Relaxed structures from a DFT study of anatase TiO2 with 1 Al for Ti and 1 interstitial H in 8 formula units; lowest arrangement found, stress-free

They can include metastable forms, forms that only their symmetry keeps from distorting, and reference structures, such as a clean host or a free molecule. Many lattices were held, and may come from another functional. Learned potentials proposed many of the starting structures, and made any amorphous part.

A crystal, started in the anatase structure (1 Al, 1 H, 16 O and 7 Ti atoms), relaxed in PBEsol with the lattice free:
25
Lattice="3.7528 3.761 -0.0045 3.7607 -3.7688 -0.013 0.0218 -0.0106 -9.5205" pbc="T T T"
Ti 3.727 -0.029 -9.5
Ti 7.513 -0.026 -9.487
O 3.752 -1.912 -9.116
O 3.73 1.855 -9.106
O 3.792 -0.031 -7.557
O 7.475 -0.03 -7.522
Ti 3.777 -1.903 -7.089
Ti 3.728 1.832 -7.102
O 1.874 -1.851 -6.736
O 1.878 1.82 -6.68
O 3.772 -1.773 -5.135
O 3.754 1.708 -5.123
Ti 1.851 -1.763 -4.786
Al 1.863 1.836 -4.772
H 6.954 -0.016 -4.571
O 5.969 -0.059 -4.486
O 1.702 0.026 -4.384
O 5.573 -1.871 -2.858
O 5.586 1.848 -2.838
Ti 1.818 0.008 -2.386
Ti 5.583 -0.045 -2.329
O 3.706 -0.001 -2.002
O 7.48 -0.018 -1.972
O 1.842 -0.016 -0.399
O 5.597 -0.026 -0.425

A crystal, started in the anatase structure (1 Al, 1 H, 16 O and 7 Ti atoms), relaxed in r2SCAN+rVV10 with the lattice free:
25
Lattice="3.7551 3.7634 -0.0032 3.7648 -3.7732 -0.0134 0.0208 -0.0128 -9.4857" pbc="T T T"
Ti 3.73 -0.033 -9.465
Ti 7.519 -0.032 -9.45
O 3.756 -1.917 -9.086
O 3.732 1.854 -9.075
O 3.807 -0.034 -7.522
O 7.47 -0.035 -7.484
Ti 3.783 -1.908 -7.058
Ti 3.729 1.827 -7.07
O 1.876 -1.845 -6.714
O 1.879 1.806 -6.653
O 3.781 -1.772 -5.107
O 3.753 1.71 -5.093
Ti 1.854 -1.763 -4.767
Al 1.863 1.832 -4.754
H 6.933 -0.025 -4.567
O 5.961 -0.066 -4.487
O 1.706 0.027 -4.374
O 5.584 -1.874 -2.849
O 5.597 1.847 -2.821
Ti 1.822 0.015 -2.379
Ti 5.591 -0.044 -2.324
O 3.711 -0.003 -2.001
O 7.488 -0.022 -1.971
O 1.845 -0.014 -0.39
O 5.602 -0.026 -0.42

A crystal, started in the anatase structure (1 Al, 1 H, 16 O and 7 Ti atoms), relaxed in LDA with the lattice free:
25
Lattice="3.7216 3.7299 -0.0045 3.7288 -3.7372 -0.0142 0.0233 -0.012 -9.438" pbc="T T T"
Ti 3.696 -0.03 -9.423
Ti 7.447 -0.029 -9.408
O 3.72 -1.897 -9.038
O 3.695 1.838 -9.03
O 3.758 -0.032 -7.493
O 7.415 -0.032 -7.452
Ti 3.744 -1.887 -7.032
Ti 3.697 1.814 -7.04
O 1.858 -1.842 -6.681
O 1.861 1.809 -6.622
O 3.741 -1.735 -5.086
O 3.722 1.667 -5.075
Ti 1.839 -1.756 -4.747
Al 1.85 1.824 -4.73
H 6.943 -0.016 -4.516
O 5.952 -0.058 -4.442
O 1.649 0.024 -4.353
O 5.526 -1.857 -2.835
O 5.538 1.834 -2.812
Ti 1.8 0.009 -2.369
Ti 5.536 -0.041 -2.318
O 3.673 -0.001 -1.992
O 7.413 -0.017 -1.956
O 1.824 -0.016 -0.397
O 5.547 -0.024 -0.42
